Relaxed structures from a DFT study of Ga on Cu's site at the 1/2⟨110⟩ edge dislocation in Cu (Fm-3m)

They can include metastable forms and reference structures, such as a clean host or a free molecule. Learned potentials proposed many of the starting structures, and made any amorphous part.

The defect in the perfect supercell (Cu287Ga), relaxed in PBEsol with the first 48 atoms held:
288
Lattice="20.1574 0 0 10.0787 18.5157 0 0 0 8.7284" pbc="T T T"
Cu 5.039 6.172 0
Cu 7.559 6.172 0
Cu 10.079 6.172 0
Cu 12.598 6.172 0
Cu 8.819 2.057 0.727
Cu 16.378 8.229 0.727
Cu 18.898 8.229 0.727
Cu 21.417 8.229 0.727
Cu 18.898 14.401 0.727
Cu 7.559 4.115 1.455
Cu 10.079 4.115 1.455
Cu 17.638 10.287 1.455
Cu 20.157 10.287 1.455
Cu 8.819 0 2.182
Cu 6.299 6.172 2.182
Cu 8.819 6.172 2.182
Cu 11.339 6.172 2.182
Cu 18.898 12.344 2.182
Cu 15.118 8.229 2.91
Cu 17.638 8.229 2.91
Cu 20.157 8.229 2.91
Cu 22.677 8.229 2.91
Cu 8.819 4.115 3.637
Cu 18.898 10.287 3.637
Cu 5.039 6.172 4.364
Cu 7.559 6.172 4.364
Cu 10.079 6.172 4.364
Cu 12.598 6.172 4.364
Cu 8.819 2.057 5.092
Cu 16.378 8.229 5.092
Cu 18.898 8.229 5.092
Cu 21.417 8.229 5.092
Cu 18.898 14.401 5.092
Cu 7.559 4.115 5.819
Cu 10.079 4.115 5.819
Cu 17.638 10.287 5.819
Cu 20.157 10.287 5.819
Cu 8.819 0 6.546
Cu 6.299 6.172 6.546
Cu 8.819 6.172 6.546
Cu 11.339 6.172 6.546
Cu 18.898 12.344 6.546
Cu 15.118 8.229 7.274
Cu 17.638 8.229 7.274
Cu 20.157 8.229 7.274
Cu 22.677 8.229 7.274
Cu 8.819 4.115 8.001
Cu 18.898 10.287 8.001
Cu 0.011 0.019 0.001
Cu 2.527 0.003 0.001
Cu 5.043 0.001 0
Cu 7.56 0.001 0
Cu 10.077 0 0
Cu 12.594 0.001 0.001
Cu 15.11 0.003 0.002
Cu 17.625 0.018 0.002
Cu 15.117 6.173 0
Cu 22.677 6.173 0
Cu 7.558 12.336 0.003
Cu 10.08 12.336 0.003
Cu 17.638 12.344 -0.001
Cu 20.157 12.343 0
Cu 22.676 12.343 0
Cu 25.195 12.341 0
Cu 1.264 2.064 0.726
Cu 3.782 2.059 0.728
Cu 6.3 2.058 0.727
Cu 11.337 2.058 0.729
Cu 13.855 2.059 0.729
Cu 16.372 2.065 0.727
Cu 18.897 2.066 0.724
Cu 6.299 8.228 0.728
Cu 8.819 8.227 0.729
Cu 11.338 8.228 0.729
Cu 13.858 8.229 0.728
Cu 23.937 8.23 0.728
Cu 8.819 14.383 0.741
Cu 11.346 14.395 0.731
Cu 13.862 14.401 0.725
Cu 16.38 14.401 0.726
Cu 21.415 14.4 0.726
Cu 23.932 14.401 0.727
Cu 26.447 14.395 0.732
Cu 2.521 4.117 1.455
Cu 5.04 4.115 1.455
Cu 12.597 4.115 1.456
Cu 15.116 4.117 1.455
Cu 17.637 4.119 1.452
Cu 20.158 4.119 1.453
Cu 7.559 10.283 1.457
Cu 10.078 10.284 1.457
Cu 12.598 10.286 1.455
Cu 15.119 10.286 1.454
Cu 22.676 10.286 1.454
Cu 25.196 10.286 1.455
Cu 10.09 16.459 1.469
Cu 12.606 16.46 1.455
Cu 15.122 16.459 1.454
Cu 17.639 16.459 1.454
Cu 20.156 16.458 1.455
Cu 22.672 16.459 1.456
Cu 25.187 16.46 1.456
Cu 27.703 16.459 1.47
Cu 1.266 0.003 2.18
Cu 3.786 0.002 2.183
Cu 6.302 0.001 2.182
Cu 11.335 0.001 2.184
Cu 13.851 0.002 2.185
Cu 16.37 0.004 2.182
Cu 18.897 0.007 2.182
Cu 3.78 6.173 2.182
Cu 13.858 6.173 2.182
Cu 16.377 6.173 2.181
Cu 18.897 6.174 2.181
Cu 21.417 6.173 2.182
Cu 8.819 12.338 2.19
Cu 11.338 12.342 2.184
Cu 13.859 12.343 2.18
Cu 16.379 12.343 2.181
Cu 21.416 12.343 2.181
Cu 23.936 12.344 2.181
Cu 26.456 12.342 2.185
Cu 2.522 2.058 2.909
Cu 5.041 2.058 2.91
Cu 7.56 2.058 2.91
Cu 10.077 2.058 2.911
Cu 12.595 2.059 2.912
Cu 15.114 2.059 2.911
Cu 17.636 2.061 2.905
Cu 20.158 2.06 2.905
Cu 5.039 8.229 2.91
Cu 7.559 8.228 2.911
Cu 10.079 8.228 2.911
Cu 12.598 8.229 2.91
Cu 10.081 14.399 2.916
Cu 12.603 14.401 2.909
Cu 15.121 14.4 2.907
Cu 17.639 14.401 2.908
Cu 20.157 14.401 2.909
Cu 22.674 14.4 2.908
Cu 25.192 14.401 2.911
Cu 27.713 14.399 2.916
Cu 3.781 4.115 3.637
Cu 6.3 4.115 3.637
Cu 11.338 4.115 3.638
Cu 13.857 4.115 3.638
Cu 16.378 4.116 3.635
Cu 18.897 4.117 3.633
Cu 21.418 4.116 3.635
Cu 6.298 10.285 3.638
Cu 8.819 10.284 3.641
Cu 11.339 10.285 3.638
Cu 13.86 10.286 3.636
Cu 16.379 10.286 3.636
Cu 21.416 10.286 3.636
Cu 23.936 10.286 3.636
Cu 11.347 16.458 3.636
Cu 13.864 16.458 3.636
Cu 16.381 16.459 3.636
Cu 18.898 16.458 3.637
Cu 21.414 16.458 3.637
Cu 23.931 16.458 3.637
Cu 26.448 16.459 3.636
Cu 28.976 16.458 3.636
Cu 0.003 0.002 4.357
Cu 2.524 0 4.362
Cu 5.042 0.001 4.365
Cu 7.56 0.001 4.364
Cu 10.077 0 4.365
Cu 12.595 0 4.367
Cu 15.114 0 4.364
Cu 17.635 0.002 4.357
Cu 15.118 6.172 4.364
Cu 17.638 6.173 4.363
Cu 20.157 6.173 4.363
Cu 22.677 6.172 4.364
Cu 7.558 12.341 4.368
Cu 10.081 12.341 4.369
Cu 12.602 12.342 4.363
Cu 15.121 12.342 4.362
Cu 17.639 12.343 4.363
Cu 20.157 12.343 4.364
Cu 22.675 12.342 4.363
Cu 25.194 12.343 4.364
Cu 1.26 2.059 5.088
Cu 3.781 2.057 5.092
Cu 6.3 2.058 5.092
Cu 11.338 2.058 5.093
Cu 13.857 2.058 5.093
Cu 16.378 2.059 5.089
Cu 18.897 2.063 5.083
Cu 6.299 8.228 5.092
Cu 8.819 8.227 5.093
Cu 11.339 8.228 5.092
Cu 13.859 8.228 5.092
Cu 23.936 8.228 5.092
Cu 8.819 14.394 5.091
Cu 11.346 14.397 5.091
Cu 13.866 14.399 5.088
Cu 16.381 14.4 5.089
Cu 21.415 14.4 5.091
Cu 23.931 14.399 5.09
Cu 26.45 14.398 5.092
Cu 2.52 4.115 5.819
Cu 5.04 4.115 5.819
Cu 12.598 4.115 5.82
Cu 15.118 4.115 5.818
Cu 17.638 4.117 5.816
Cu 20.158 4.118 5.816
Cu 7.559 10.283 5.821
Cu 10.08 10.283 5.821
Cu 12.601 10.284 5.819
Cu 15.12 10.286 5.818
Cu 22.676 10.286 5.819
Cu 25.195 10.284 5.819
Cu 10.091 16.458 5.803
Cu 12.608 16.456 5.817
Cu 15.123 16.458 5.817
Cu 17.639 16.459 5.819
Cu 20.156 16.458 5.819
Cu 22.673 16.457 5.819
Cu 25.188 16.457 5.818
Cu 27.705 16.458 5.803
Cu 1.269 0.006 6.54
Cu 3.784 0 6.546
Cu 6.301 0.001 6.547
Cu 11.336 0 6.547
Cu 13.854 0 6.548
Cu 16.37 0.006 6.542
Cu 18.898 0.018 6.531
Cu 3.78 6.171 6.546
Cu 13.859 6.172 6.546
Cu 16.378 6.173 6.545
Cu 18.898 6.174 6.545
Cu 21.418 6.173 6.545
Cu 8.82 12.335 6.549
Cu 11.344 12.336 6.546
Cu 13.862 12.342 6.544
Cu 16.38 12.343 6.545
Cu 21.416 12.343 6.546
Cu 23.934 12.342 6.545
Cu 26.452 12.337 6.547
Cu 2.522 2.06 7.273
Cu 5.041 2.058 7.274
Cu 7.56 2.058 7.274
Cu 10.079 2.058 7.274
Cu 12.597 2.058 7.275
Cu 15.116 2.059 7.274
Cu 17.636 2.065 7.271
Cu 20.158 2.065 7.269
Cu 5.039 8.228 7.274
Cu 7.559 8.227 7.274
Cu 10.079 8.227 7.275
Cu 12.599 8.228 7.274
Cu 10.091 14.383 7.27
Cu 12.607 14.398 7.271
Cu 15.123 14.4 7.272
Cu 17.639 14.401 7.273
Cu 20.157 14.4 7.273
Cu 22.674 14.4 7.273
Cu 25.189 14.398 7.272
Cu 27.705 14.383 7.271
Cu 3.78 4.115 8.001
Cu 6.3 4.115 8.001
Cu 11.338 4.115 8.002
Cu 13.858 4.115 8.001
Cu 16.377 4.118 8
Cu 18.898 4.121 7.998
Cu 21.418 4.118 8
Cu 6.298 10.283 8.002
Cu 8.819 10.28 8.003
Cu 11.339 10.283 8.002
Cu 13.859 10.286 8.001
Cu 16.379 10.286 8.001
Cu 21.417 10.286 8.001
Cu 23.936 10.286 8.001
Cu 11.361 16.459 8
Cu 13.868 16.459 8
Cu 16.381 16.459 8.001
Cu 18.898 16.458 8.001
Cu 21.414 16.458 8
Cu 23.927 16.458 8.001
Cu 26.433 16.458 8.001
Ga 28.976 16.458 8
Cu 17.637 6.174 8.727
Cu 20.157 6.174 8.728
Cu 12.6 12.342 8.727
Cu 15.119 12.343 8.727
